Relaxed structures from a DFT study of the reaction C5H9O2* + H2 → tBuCOOH + H* at a full inhibitor layer of pivalic acid (bound by tBuCOOH + NH2* → C5H9O2* + NH3; 3.4 per nm²) on amorphous Si3N4 with 4.3 NH2 and 4.3 NH per nm²

They can include metastable forms and reference structures, such as a clean host or a free molecule. Learned potentials proposed many of the starting structures, and made any amorphous part.

A slab (C20H56N42O8Si31), relaxed in r2SCAN+rVV10 with the first 39 atoms held:
157
Lattice="10.7284 0 0 0.5929 10.8538 0 0 0 30" pbc="T T F"
H 2.188 4.547 6
H 5.754 2.33 6.18
H 10.494 4.261 6.169
H 3.997 7.335 6.398
H 6.981 8.052 6.417
H 3.483 2.948 6.589
H 6.258 10.457 6.727
H 5.228 4.859 6.786
Si 1.007 4.577 6.898
H 1.956 8.568 7.009
H 10.335 1.802 7.178
N 3.734 6.919 7.282
Si 5.192 1.868 7.478
N 3.711 2.662 7.536
N 8.811 6.255 7.483
H 2.967 10.382 7.474
N 5.474 0.144 7.553
H 8.732 0.884 7.606
H 11.187 8.916 7.608
N 0.959 6.191 7.706
Si 7.428 7.49 7.714
N 8.138 0.096 7.828
Si 4.791 5.75 7.882
Si 2.231 7.385 7.867
N 10.335 8.554 8.019
N 1.193 3.546 8.275
Si 10.277 6.88 8.401
N 3.258 10.443 8.433
Si 10.619 2.415 8.501
N 6.178 6.616 8.522
Si 6.697 0.455 8.707
N 6.376 2.136 8.839
Si 2.889 3.427 8.774
Si 9.291 9.658 8.783
Si 8.696 4.95 8.914
N 7.897 8.588 8.904
N 9.094 3.269 8.985
N 3.942 4.813 9.137
N 2.371 7.853 9.543
N 0.558 1.148 9.548
Si 2.277 0.804 9.61
Si 3.484 9.261 9.635
Si 7.489 3.032 9.837
N 9.786 5.975 9.79
N 7.274 4.742 9.893
N 3.081 2.281 10.015
N 4.986 8.642 10.011
Si 6.642 8.922 10.039
Si 6.42 6.2 10.216
N 7.114 10.534 10.338
N 9.66 10.555 10.281
Si 3.93 5.081 10.834
N 3.436 10.571 10.798
Si 10.54 0.276 10.874
Si 1.98 7.063 11.108
N 7.008 7.594 11.117
N 5.005 6.281 11.23
N 2.31 5.331 11.317
N 7.754 2.468 11.466
Si 10.024 5.759 11.452
Si 8.458 10.327 11.476
Si 3.66 2.456 11.644
Si 4.726 7.941 11.62
N 0.977 9.686 11.572
N 4.654 3.798 11.665
N 0.397 7.043 11.747
N 10.508 4.106 11.765
N 3.054 8.009 12.112
N 4.754 1.261 12.195
N 10.496 1.369 12.242
Si 4.387 10.706 12.248
Si 9.421 2.771 12.27
Si 1.411 4.231 12.339
N 8.991 8.839 12.252
Si 10.659 8.574 12.393
Si 6.465 1.685 12.506
N 8.73 6.046 12.545
Si 7.943 7.532 12.527
N 2.214 2.71 12.61
H 4.962 4.106 12.582
N 5.289 9.285 12.592
Si 2.156 9.364 12.801
N 7.44 0.351 12.867
Si 1.273 1.367 13.202
H 8.539 5.299 13.211
N 2.945 10.83 13.29
H 5.477 9.149 13.575
H 7.978 10.673 13.725
N 0.887 8.803 13.83
O 6.286 2.625 13.906
N 9.036 3.283 13.863
O 1.115 4.816 13.905
O 7.082 7.649 13.981
H 8.442 2.694 14.426
H 9.865 3.52 14.396
O 2.94 6.003 14.443
H 1.026 8.084 14.522
C 1.852 5.569 14.736
O 0.668 1.55 14.754
C 5.907 1.995 15.049
H 5.051 4.605 14.977
O 5.749 0.797 15.099
H 4.679 7.944 15.145
C 7.492 8.356 15.074
O 8.553 8.93 15.109
H 9.868 5.602 15.313
H 3.77 3.497 15.485
H 10.371 7.277 15.548
H 4.995 9.671 15.535
H 7.432 4.221 15.695
C 4.693 3.986 15.799
C 1.405 1.356 15.87
O 2.597 1.534 15.891
C 10.454 6.267 15.949
C 5.089 8.64 15.881
H 6.215 6.167 16.011
H 0.8 9.815 15.999
H 9.38 0.921 16.102
C 1.173 5.778 16.093
C 5.732 2.944 16.217
H 0.541 3.708 16.245
C 6.534 8.295 16.258
H 2.102 7.716 16.399
C 7.077 3.61 16.524
H 4.472 4.644 16.641
H 7.828 2.854 16.754
C 1.139 4.423 16.808
C 6.584 6.853 16.768
H 4.476 8.547 16.781
H 2.136 4.006 16.945
H 9.997 6.281 16.942
C 1.997 6.762 16.913
H 2.316 9.826 16.928
C 1.274 10.151 16.921
C 9.87 1.259 17.016
H 7.601 6.564 17.039
H 7.049 10.272 16.97
C 0.604 0.826 17.053
H 9.782 2.343 17.089
H 3.001 6.377 17.094
H 4.374 1.598 17.245
C 7.038 9.248 17.339
H 6.965 4.244 17.404
C 5.276 2.168 17.451
H 5.953 6.761 17.656
H 8.048 8.982 17.656
H 6.057 1.484 17.787
H 0.679 4.555 17.791
H 0.759 9.692 17.769
H 9.341 0.822 17.867
H 1.51 6.941 17.874
H 6.373 9.194 18.204
H 5.074 2.875 18.259
H 2.313 0.935 18.386
C 1.27 1.25 18.361
H 1.238 2.331 18.499
H 0.746 0.785 19.198

A slab (C20H58N42O8Si31), relaxed in r2SCAN+rVV10 with the first 39 atoms held:
159
Lattice="10.7284 0 0 0.5929 10.8538 0 0 0 30" pbc="T T F"
H 2.188 4.547 6
H 5.754 2.33 6.18
H 10.494 4.261 6.169
H 3.997 7.335 6.398
H 6.981 8.052 6.417
H 3.483 2.948 6.589
H 6.258 10.457 6.727
H 5.228 4.859 6.786
Si 1.007 4.577 6.898
H 1.956 8.568 7.009
H 10.335 1.802 7.178
N 3.734 6.919 7.282
Si 5.192 1.868 7.478
N 3.711 2.662 7.536
N 8.811 6.255 7.483
H 2.967 10.382 7.474
N 5.474 0.144 7.553
H 8.732 0.884 7.606
H 11.187 8.916 7.608
N 0.959 6.191 7.706
Si 7.428 7.49 7.714
N 8.138 0.096 7.828
Si 4.791 5.75 7.882
Si 2.231 7.385 7.867
N 10.335 8.554 8.019
N 1.193 3.546 8.275
Si 10.277 6.88 8.401
N 3.258 10.443 8.433
Si 10.619 2.415 8.501
N 6.178 6.616 8.522
Si 6.697 0.455 8.707
N 6.376 2.136 8.839
Si 2.889 3.427 8.774
Si 9.291 9.658 8.783
Si 8.696 4.95 8.914
N 7.897 8.588 8.904
N 9.094 3.269 8.985
N 3.942 4.813 9.137
N 2.371 7.853 9.543
Si 2.277 0.804 9.611
N 0.56 1.152 9.551
Si 3.484 9.261 9.634
Si 7.486 3.033 9.844
N 9.787 5.974 9.788
N 7.275 4.744 9.897
N 3.081 2.281 10.016
N 4.987 8.644 10.008
Si 6.642 8.923 10.039
Si 6.418 6.2 10.215
N 7.116 10.535 10.337
N 9.662 10.563 10.278
Si 3.928 5.078 10.833
N 3.438 10.57 10.798
Si 10.54 0.282 10.876
Si 1.986 7.06 11.105
N 7.004 7.594 11.12
N 4.998 6.284 11.22
N 2.309 5.327 11.317
Si 10.032 5.763 11.45
N 7.743 2.473 11.481
Si 8.461 10.33 11.471
Si 3.659 2.455 11.645
Si 4.729 7.943 11.617
N 0.98 9.692 11.572
N 4.651 3.798 11.666
N 0.404 7.046 11.738
N 10.504 4.106 11.767
N 3.057 8.006 12.113
N 4.752 1.261 12.196
N 10.491 1.373 12.249
N 9 8.842 12.242
Si 4.386 10.706 12.25
Si 9.416 2.775 12.279
Si 1.41 4.228 12.339
Si 10.666 8.574 12.386
Si 6.461 1.673 12.524
N 8.752 6.063 12.55
Si 7.953 7.542 12.522
N 2.213 2.708 12.615
H 4.952 4.113 12.584
N 5.287 9.287 12.59
Si 2.159 9.364 12.798
N 7.443 0.342 12.867
Si 1.272 1.365 13.208
H 8.544 5.313 13.205
N 2.944 10.83 13.288
H 6.1 5.498 13.618
H 5.5 9.158 13.569
H 6.451 4.848 13.71
H 7.986 10.657 13.722
N 0.893 8.795 13.827
N 9.02 3.295 13.868
O 1.106 4.817 13.902
O 6.275 2.552 13.967
O 7.09 7.679 13.969
H 8.429 2.705 14.434
H 9.843 3.549 14.402
O 2.973 5.919 14.47
H 1.042 8.059 14.5
C 1.865 5.526 14.749
O 0.671 1.544 14.762
O 5.716 0.682 15.083
C 5.881 1.88 15.084
H 4.893 4.451 15.148
H 4.689 7.906 15.142
C 7.498 8.348 15.084
O 8.547 8.944 15.132
H 9.875 5.642 15.307
H 10.426 7.298 15.562
H 5.005 9.62 15.581
H 3.683 3.281 15.679
H 7.346 4.12 15.778
C 1.372 1.271 15.887
O 2.571 1.378 15.941
H 6.203 6.103 15.927
C 5.099 8.579 15.899
H 9.334 0.808 16.015
C 4.602 3.792 15.961
C 10.478 6.282 15.952
H 0.783 9.721 16.017
C 1.181 5.747 16.103
H 0.492 3.689 16.226
C 5.696 2.776 16.295
C 6.544 8.219 16.264
H 2.162 7.654 16.427
C 7.013 3.492 16.603
C 6.59 6.755 16.706
H 7.792 2.767 16.835
C 1.093 4.389 16.808
H 4.41 4.411 16.84
H 4.486 8.458 16.796
C 9.791 1.183 16.932
H 10.016 6.302 16.943
C 2.029 6.7 16.935
C 0.522 0.757 17.043
H 9.707 2.27 16.953
H 2.074 3.947 16.972
H 7.608 6.445 16.951
H 2.25 9.765 17.023
C 1.208 10.081 16.954
H 3.021 6.285 17.113
H 7.068 10.158 17.056
H 4.423 1.325 17.291
C 7.047 9.122 17.386
C 5.299 1.933 17.504
H 6.874 4.123 17.483
H 5.97 6.629 17.598
H 8.054 8.838 17.696
H 9.229 0.785 17.781
H 6.117 1.28 17.809
H 0.61 4.529 17.779
H 0.652 9.639 17.785
H 1.544 6.886 17.895
H 6.377 9.04 18.245
H 5.071 2.601 18.339
H 2.179 0.936 18.433
C 1.128 1.218 18.369
H 1.057 2.299 18.491
H 0.589 0.747 19.193

A slab (C20H58N42O8Si31), relaxed in r2SCAN+rVV10 with the first 39 atoms held:
159
Lattice="10.7284 0 0 0.5929 10.8538 0 0 0 30" pbc="T T F"
H 2.188 4.547 6
H 5.754 2.33 6.18
H 10.494 4.261 6.169
H 3.997 7.335 6.398
H 6.981 8.052 6.417
H 3.483 2.948 6.589
H 6.258 10.457 6.727
H 5.228 4.859 6.786
Si 1.007 4.577 6.898
H 1.956 8.568 7.009
H 10.335 1.802 7.178
N 3.734 6.919 7.282
Si 5.192 1.868 7.478
N 3.711 2.662 7.536
N 8.811 6.255 7.483
H 2.967 10.382 7.474
N 5.474 0.144 7.553
H 8.732 0.884 7.606
H 11.187 8.916 7.608
N 0.959 6.191 7.706
Si 7.428 7.49 7.714
N 8.138 0.096 7.828
Si 4.791 5.75 7.882
Si 2.231 7.385 7.867
N 10.335 8.554 8.019
N 1.193 3.546 8.275
Si 10.277 6.88 8.401
N 3.258 10.443 8.433
Si 10.619 2.415 8.501
N 6.178 6.616 8.522
Si 6.697 0.455 8.707
N 6.376 2.136 8.839
Si 2.889 3.427 8.774
Si 9.291 9.658 8.783
Si 8.696 4.95 8.914
N 7.897 8.588 8.904
N 9.094 3.269 8.985
N 3.942 4.813 9.137
N 2.371 7.853 9.543
Si 2.275 0.804 9.612
N 0.555 1.15 9.557
Si 3.482 9.261 9.635
Si 7.493 3.033 9.834
N 9.788 5.973 9.791
N 7.272 4.741 9.89
N 3.083 2.28 10.013
N 4.982 8.638 10.011
Si 6.638 8.917 10.036
Si 6.419 6.198 10.215
N 7.107 10.531 10.33
N 9.657 10.553 10.287
Si 3.926 5.086 10.834
N 3.435 10.571 10.799
Si 10.54 0.27 10.884
Si 1.97 7.068 11.109
N 7.018 7.588 11.106
N 5.004 6.284 11.231
N 2.303 5.335 11.308
N 7.763 2.472 11.464
Si 10.023 5.758 11.455
Si 8.445 10.326 11.471
Si 3.657 2.458 11.643
Si 4.713 7.94 11.621
N 0.973 9.676 11.571
N 4.649 3.803 11.67
N 10.51 4.107 11.775
N 0.387 7.048 11.756
N 3.045 8.007 12.119
N 4.751 1.267 12.199
Si 4.388 10.706 12.248
N 10.499 1.359 12.264
Si 9.43 2.769 12.276
Si 1.416 4.233 12.338
N 8.973 8.848 12.277
Si 10.646 8.578 12.408
Si 6.46 1.706 12.495
N 8.722 6.036 12.542
Si 7.937 7.523 12.522
N 2.211 2.709 12.602
H 4.931 4.118 12.594
N 5.287 9.283 12.586
Si 2.149 9.365 12.809
N 7.417 0.36 12.85
Si 1.284 1.369 13.216
H 8.555 5.307 13.233
N 2.949 10.827 13.29
H 5.507 9.14 13.562
H 7.9 10.682 13.7
N 0.871 8.837 13.837
O 6.312 2.654 13.893
N 9.065 3.262 13.878
O 1.151 4.823 13.91
O 7.037 7.643 13.961
H 9.899 3.529 14.389
O 3.08 5.868 14.366
H 8.516 2.64 14.451
H 0.949 8.196 14.61
C 1.982 5.505 14.714
O 0.75 1.56 14.802
H 9.085 0.285 14.897
H 5.304 4.705 15.041
O 5.846 0.836 15.126
C 6.01 2.034 15.058
C 7.605 8.141 15.09
O 8.786 8.385 15.146
H 4.786 7.921 15.256
H 8.66 0.018 15.446
H 3.987 3.619 15.48
H 10.487 7.069 15.487
H 5.179 9.657 15.497
H 10.039 5.379 15.6
O 2.791 1.665 15.722
H 7.642 4.218 15.722
C 1.614 1.433 15.842
C 4.912 4.069 15.835
C 5.24 8.655 15.927
C 10.659 6.157 16.049
C 1.399 5.738 16.11
H 0.68 10.045 16.056
C 5.909 2.983 16.235
H 6.301 6.15 16.299
H 2.258 7.726 16.271
C 6.678 8.287 16.292
H 0.852 3.669 16.385
H 9.736 1.574 16.545
C 7.282 3.594 16.539
H 2.363 9.804 16.552
H 8.02 2.814 16.742
H 4.685 4.7 16.697
C 2.239 6.788 16.826
H 4.646 8.669 16.844
C 1.404 10.236 16.846
H 7.288 10.308 16.787
C 1.467 4.417 16.881
H 3.271 6.457 16.935
H 2.482 4.035 16.968
C 6.698 6.91 16.966
C 0.983 0.886 17.117
H 10.299 6.333 17.067
C 7.269 9.323 17.249
H 4.493 1.708 17.256
H 7.714 6.631 17.253
C 10.351 1.51 17.438
H 7.201 4.208 17.437
C 5.429 2.217 17.464
H 8.282 9.048 17.544
H 6.169 1.478 17.777
H 1.822 6.983 17.816
H 1.07 9.744 17.764
H 10.454 2.504 17.871
H 1.065 4.576 17.885
H 6.078 6.938 17.866
H 2.868 0.521 18.133
H 6.644 9.377 18.143
H 9.828 0.881 18.163
C 1.941 1.073 18.29
H 5.28 2.92 18.288
H 2.193 2.123 18.441
H 1.467 0.698 19.2

A slab (C20H56N42O8Si31), relaxed in r2SCAN+rVV10 with the first 39 atoms held:
157
Lattice="10.7284 0 0 0.5929 10.8538 0 0 0 30" pbc="T T F"
H 2.188 4.547 6
H 5.754 2.33 6.18
H 10.494 4.261 6.169
H 3.997 7.335 6.398
H 6.981 8.052 6.417
H 3.483 2.948 6.589
H 6.258 10.457 6.727
H 5.228 4.859 6.786
Si 1.007 4.577 6.898
H 1.956 8.568 7.009
H 10.335 1.802 7.178
N 3.734 6.919 7.282
Si 5.192 1.868 7.478
N 3.711 2.662 7.536
N 8.811 6.255 7.483
H 2.967 10.382 7.474
N 5.474 0.144 7.553
H 8.732 0.884 7.606
H 11.187 8.916 7.608
N 0.959 6.191 7.706
Si 7.428 7.49 7.714
N 8.138 0.096 7.828
Si 4.791 5.75 7.882
Si 2.231 7.385 7.867
N 10.335 8.554 8.019
N 1.193 3.546 8.275
Si 10.277 6.88 8.401
N 3.258 10.443 8.433
Si 10.619 2.415 8.501
N 6.178 6.616 8.522
Si 6.697 0.455 8.707
N 6.376 2.136 8.839
Si 2.889 3.427 8.774
Si 9.291 9.658 8.783
Si 8.696 4.95 8.914
N 7.897 8.588 8.904
N 9.094 3.269 8.985
N 3.942 4.813 9.137
N 2.371 7.853 9.543
N 0.556 1.146 9.548
Si 2.274 0.804 9.611
Si 3.483 9.261 9.635
Si 7.488 3.033 9.839
N 9.789 5.974 9.789
N 7.273 4.742 9.892
N 3.08 2.281 10.015
N 4.984 8.642 10.01
Si 6.64 8.92 10.037
Si 6.419 6.2 10.214
N 7.114 10.532 10.337
N 9.661 10.544 10.285
Si 3.93 5.085 10.834
N 3.432 10.57 10.8
Si 10.538 0.276 10.879
Si 1.979 7.068 11.111
N 7.014 7.591 11.106
N 5.005 6.286 11.229
N 2.312 5.337 11.321
N 7.751 2.47 11.47
Si 10.03 5.76 11.451
Si 8.456 10.315 11.475
Si 3.664 2.46 11.641
Si 4.723 7.944 11.622
N 0.971 9.69 11.589
N 4.657 3.803 11.666
N 10.516 4.108 11.764
N 0.396 7.049 11.75
N 3.053 8.01 12.12
N 4.756 1.264 12.192
N 10.496 1.378 12.239
Si 4.386 10.709 12.248
Si 9.424 2.779 12.271
Si 1.416 4.237 12.346
N 8.982 8.834 12.277
Si 10.655 8.573 12.41
Si 6.468 1.678 12.508
N 8.733 6.037 12.539
Si 7.937 7.516 12.521
N 2.222 2.715 12.611
H 4.948 4.116 12.588
N 5.29 9.29 12.585
Si 2.155 9.367 12.812
N 7.448 0.347 12.862
Si 1.276 1.376 13.199
H 8.538 5.283 13.197
N 2.947 10.838 13.294
H 5.507 9.159 13.562
H 7.951 10.663 13.713
N 9.022 3.316 13.849
N 0.889 8.804 13.846
O 6.296 2.564 13.948
O 1.115 4.821 13.911
O 7.011 7.599 13.936
H 8.393 2.762 14.408
H 9.836 3.569 14.397
O 3.003 5.883 14.486
H 1.014 8.075 14.531
O 0.673 1.582 14.736
C 1.897 5.491 14.774
O 5.754 0.682 15.057
C 5.928 1.88 15.064
H 4.978 4.433 15.099
H 4.643 7.884 15.105
C 7.477 8.161 15.084
O 8.611 8.564 15.176
H 9.966 5.818 15.271
H 10.212 10.573 15.391
H 5.019 9.597 15.508
H 3.755 3.263 15.612
H 7.411 4.113 15.791
H 10.601 7.373 15.81
C 5.068 8.561 15.85
C 1.239 1.189 15.899
C 4.667 3.781 15.913
H 9.181 1.321 15.998
H 6.093 6.041 16.003
C 10.576 6.308 16.033
O 2.409 1.348 16.134
C 1.238 5.671 16.146
H 0.353 3.685 16.219
C 6.491 8.16 16.246
H 1.604 9.45 16.221
C 9.602 0.354 16.277
C 5.754 2.767 16.278
C 7.074 3.473 16.606
H 2.35 7.487 16.561
H 4.439 8.493 16.74
H 7.856 2.745 16.837
H 2.003 3.739 16.849
C 1.066 4.288 16.783
H 4.444 4.404 16.781
C 6.48 6.717 16.761
C 0.269 0.52 16.869
H 10.067 6.205 16.996
H 7.483 6.395 17.046
C 2.143 6.526 17.026
H 7.086 10.111 16.957
H 9.537 10.741 17.012
H 3.101 6.035 17.203
C 1.47 9.994 17.155
H 4.429 1.349 17.258
C 7.02 9.091 17.333
C 5.325 1.926 17.477
H 6.931 4.093 17.493
H 5.834 6.654 17.641
H 2.438 10.088 17.648
H 8.008 8.778 17.672
H 6.12 1.242 17.777
H 0.673 4.42 17.794
H 0.792 9.422 17.793
H 10.396 2.257 18.048
H 1.657 6.704 17.988
C 0.215 1.322 18.175
H 6.334 9.077 18.183
H 5.118 2.592 18.319
H 1.22 1.548 18.536
H 10.427 0.73 18.933

A slab (C15H48N42O6Si31), relaxed in r2SCAN+rVV10 with the first 39 atoms held:
142
Lattice="10.7284 0 0 0.5929 10.8538 0 0 0 30" pbc="T T F"
H 2.188 4.547 6
H 5.754 2.33 6.18
H 10.494 4.261 6.169
H 3.997 7.335 6.398
H 6.981 8.052 6.417
H 3.483 2.948 6.589
H 6.258 10.457 6.727
H 5.228 4.859 6.786
Si 1.007 4.577 6.898
H 1.956 8.568 7.009
H 10.335 1.802 7.178
N 3.734 6.919 7.282
Si 5.192 1.868 7.478
N 3.711 2.662 7.536
N 8.811 6.255 7.483
H 2.967 10.382 7.474
N 5.474 0.144 7.553
H 8.732 0.884 7.606
H 11.187 8.916 7.608
N 0.959 6.191 7.706
Si 7.428 7.49 7.714
N 8.138 0.096 7.828
Si 4.791 5.75 7.882
Si 2.231 7.385 7.867
N 10.335 8.554 8.019
N 1.193 3.546 8.275
Si 10.277 6.88 8.401
N 3.258 10.443 8.433
Si 10.619 2.415 8.501
N 6.178 6.616 8.522
Si 6.697 0.455 8.707
N 6.376 2.136 8.839
Si 2.889 3.427 8.774
Si 9.291 9.658 8.783
Si 8.696 4.95 8.914
N 7.897 8.588 8.904
N 9.094 3.269 8.985
N 3.942 4.813 9.137
N 2.371 7.853 9.543
N 0.555 1.145 9.549
Si 2.271 0.803 9.609
Si 3.48 9.263 9.638
Si 7.489 3.034 9.836
N 9.791 5.973 9.791
N 7.273 4.743 9.893
N 3.083 2.276 10.003
N 4.983 8.647 10.016
Si 6.64 8.921 10.039
Si 6.418 6.201 10.215
N 7.12 10.532 10.338
N 9.667 10.537 10.284
Si 3.93 5.089 10.832
N 3.422 10.572 10.803
Si 10.544 0.267 10.882
Si 1.976 7.076 11.119
N 7.018 7.59 11.106
N 5.004 6.289 11.233
N 2.313 5.342 11.324
N 7.753 2.466 11.467
Si 10.029 5.757 11.455
Si 8.464 10.307 11.474
Si 3.671 2.458 11.62
N 4.668 3.8 11.643
Si 4.715 7.948 11.627
N 0.976 9.681 11.595
N 10.51 4.103 11.775
N 0.395 7.045 11.768
N 3.049 8.02 12.125
N 4.758 1.258 12.166
N 10.494 1.366 12.239
Si 4.38 10.709 12.248
Si 9.426 2.763 12.275
Si 1.42 4.232 12.339
N 8.986 8.828 12.273
Si 10.658 8.574 12.425
Si 6.47 1.662 12.481
N 8.727 6.031 12.54
Si 7.939 7.516 12.52
N 2.238 2.72 12.589
H 4.98 4.101 12.56
N 5.291 9.291 12.591
Si 2.151 9.378 12.835
N 7.451 0.341 12.861
Si 1.273 1.399 13.227
H 8.532 5.289 13.208
N 2.954 10.846 13.313
H 5.487 9.16 13.573
H 7.967 10.656 13.712
O 6.265 2.552 13.918
N 9.032 3.252 13.878
O 1.12 4.784 13.918
N 0.874 8.836 13.862
O 7.045 7.597 13.956
H 8.443 2.653 14.437
H 9.851 3.523 14.409
O 2.854 6.084 14.495
H 0.835 1.73 14.598
H 0.977 8.188 14.625
C 1.808 5.55 14.776
H 5.146 4.563 14.88
O 5.587 0.686 14.98
C 5.746 1.888 14.974
H 3.689 3.597 15.102
H 4.681 7.747 15.107
C 7.475 8.224 15.085
O 8.56 8.748 15.156
H 9.82 5.445 15.364
H 4.946 9.472 15.519
C 4.589 3.964 15.6
H 10.318 7.119 15.601
C 5.059 8.441 15.86
H 7.323 3.845 16.034
H 6.306 5.994 16.001
C 10.402 6.109 16.004
C 5.411 2.794 16.137
C 1.127 5.641 16.144
H 0.598 3.518 16.168
C 6.506 8.14 16.258
H 4.288 4.621 16.416
H 1.914 7.62 16.602
H 3.684 1.619 16.735
H 4.428 8.328 16.745
C 6.735 3.271 16.752
C 1.134 4.243 16.782
C 6.6 6.699 16.774
H 2.149 3.872 16.931
H 9.944 6.118 16.996
C 1.9 6.616 17.028
H 6.956 10.135 16.96
H 7.327 2.419 17.096
H 7.613 6.46 17.101
C 4.604 2.014 17.172
H 2.936 6.299 17.151
C 6.968 9.114 17.339
H 5.173 1.173 17.568
H 6.528 3.909 17.613
H 5.926 6.578 17.626
H 7.981 8.885 17.67
H 0.647 4.294 17.758
H 4.341 2.675 18.001
H 1.431 6.668 18.013
H 6.293 9.05 18.195
